Relaxed structures: Pd6Ga8Al

Films of Pd6Ga8Al were cut with (0001) or (10-11) faces. Each has the bulk's composition, and bare surfaces. Indices refer to the conventional cell of the ordered crystal (R-3). On the hexagonal axes of the simpler crystal in which Al and Ga aren't told apart, (0001) is of the type {0001}. The in-plane lattice was held at the bulk's, and all atoms relaxed.

The (0001) surface of Pd6Ga8Al (R-3), 10.3 Å film, relaxed in r2SCAN:
30
Lattice="7.3485 0 0 -3.6743 6.364 0 0 0 21.8724" pbc="T T F"
Ga 2.465 0.02 6.623
Ga 6.099 2.125 6.623
Ga 2.459 4.22 6.623
Pd 4.898 0.004 7.522
Pd 1.229 2.121 7.522
Pd 4.896 4.239 7.522
Ga 0 0 8.182
Al 3.674 2.121 8.215
Ga 0 4.243 8.187
Pd 2.45 0.004 9.229
Pd 6.12 2.12 9.229
Pd 2.452 4.24 9.229
Ga 4.887 0.028 10.147
Ga 1.255 2.118 10.147
Ga 4.881 4.218 10.147
Ga -1.207 2.146 11.726
Ga 2.419 4.246 11.726
Ga -1.213 6.336 11.726
Pd 1.222 2.124 12.643
Pd -2.446 4.244 12.643
Pd 1.224 6.36 12.643
Ga 0 0 13.69
Ga 3.674 2.121 13.685
Al 0 4.243 13.657
Pd -1.222 2.125 14.351
Pd 2.445 4.244 14.351
Pd -1.223 6.36 14.351
Ga 1.215 2.144 15.249
Ga -2.425 4.239 15.249
Ga 1.21 6.345 15.249

The (0001) surface of Pd6Ga8Al (R-3), 10.3 Å film, relaxed in PBEsol:
30
Lattice="7.3277 0 0 -3.6638 6.346 0 0 0 21.8724" pbc="T T F"
Ga 2.457 0.017 6.607
Ga 6.084 2.119 6.607
Ga 2.45 4.21 6.607
Pd 4.885 0.005 7.517
Pd 1.225 2.113 7.517
Pd 4.881 4.228 7.517
Ga 0 0 8.231
Ga 0 4.231 8.23
Al 3.664 2.115 8.253
Pd 2.443 0.007 9.211
Pd 6.1 2.112 9.211
Pd 2.448 4.227 9.211
Ga 4.875 0.017 10.157
Ga 1.241 2.115 10.157
Ga 4.875 4.214 10.157
Ga -1.211 2.132 11.716
Ga 2.423 4.231 11.716
Ga -1.211 6.329 11.716
Pd 1.215 2.119 12.662
Pd -2.436 4.234 12.662
Pd 1.221 6.339 12.662
Ga 0 0 13.641
Ga 3.664 2.115 13.642
Al 0 4.231 13.619
Pd -1.218 2.118 14.356
Pd 2.438 4.233 14.356
Pd -1.221 6.341 14.356
Ga 1.213 2.136 15.265
Ga -2.421 4.227 15.265
Ga 1.207 6.329 15.265

The (10-11) surface of Pd6Ga8Al (R-3), 11.7 Å film, relaxed in r2SCAN:
30
Lattice="6.687 -0.0016 0 -2.6477 6.1405 0 0 0 24.1348" pbc="T T F"
Ga 5.035 0.379 6.908
Pd 4.668 2.797 7.04
Ga -1.593 5.389 7.195
Pd 2.048 1.56 7.568
Ga 2.593 4.054 7.787
Ga 0.101 2.835 8.376
Pd 0.702 5.474 8.74
Al 3.927 1.827 9.187
Pd 4.804 4.215 9.517
Ga 1.26 0.651 9.855
Ga 2.825 5.506 10.314
Pd -0.708 1.923 10.798
Ga 0.118 4.357 11.019
Pd 3.448 0.683 11.392
Ga 3.944 3.278 11.803
Ga 1.49 1.943 12.332
Pd 1.986 4.538 12.743
Ga 5.316 0.864 13.116
Pd -0.545 3.3 13.336
Ga -0.039 5.856 13.821
Ga 4.174 4.57 14.28
Pd 0.63 1.006 14.617
Al 1.507 3.394 14.948
Pd 2.085 5.888 15.394
Ga 5.333 2.386 15.758
Ga 2.841 1.167 16.348
Pd 3.386 3.661 16.567
Ga -2.308 5.975 16.94
Pd 0.766 2.424 17.095
Ga 0.399 4.842 17.227

The (10-11) surface of Pd6Ga8Al (R-3), 11.7 Å film, relaxed in PBEsol:
30
Lattice="6.6656 0 0 -2.6378 6.1215 0 0 0 24.1348" pbc="T T F"
Ga 5.096 0.421 6.988
Pd 4.621 2.82 7.064
Ga -1.563 5.372 7.199
Pd 2.04 1.564 7.587
Ga 2.564 4.051 7.81
Ga 0.088 2.838 8.376
Pd 0.69 5.474 8.75
Al 3.895 1.843 9.213
Pd 4.797 4.211 9.534
Ga 1.245 0.651 9.858
Ga 2.815 5.494 10.319
Pd -0.713 1.925 10.8
Ga 0.127 4.342 11.024
Pd 3.44 0.675 11.39
Ga 3.936 3.277 11.812
Ga 1.482 1.929 12.323
Pd 1.978 4.531 12.745
Ga 5.291 0.865 13.111
Pd -0.534 3.282 13.335
Ga -0.035 5.834 13.815
Ga 4.173 4.556 14.277
Pd 0.621 0.996 14.601
Al 1.523 3.363 14.922
Pd 2.09 5.854 15.385
Ga 5.33 2.369 15.759
Ga 2.854 1.156 16.325
Pd 3.378 3.643 16.548
Ga -2.323 5.956 16.936
Pd 0.797 2.387 17.07
Ga 0.322 4.786 17.146
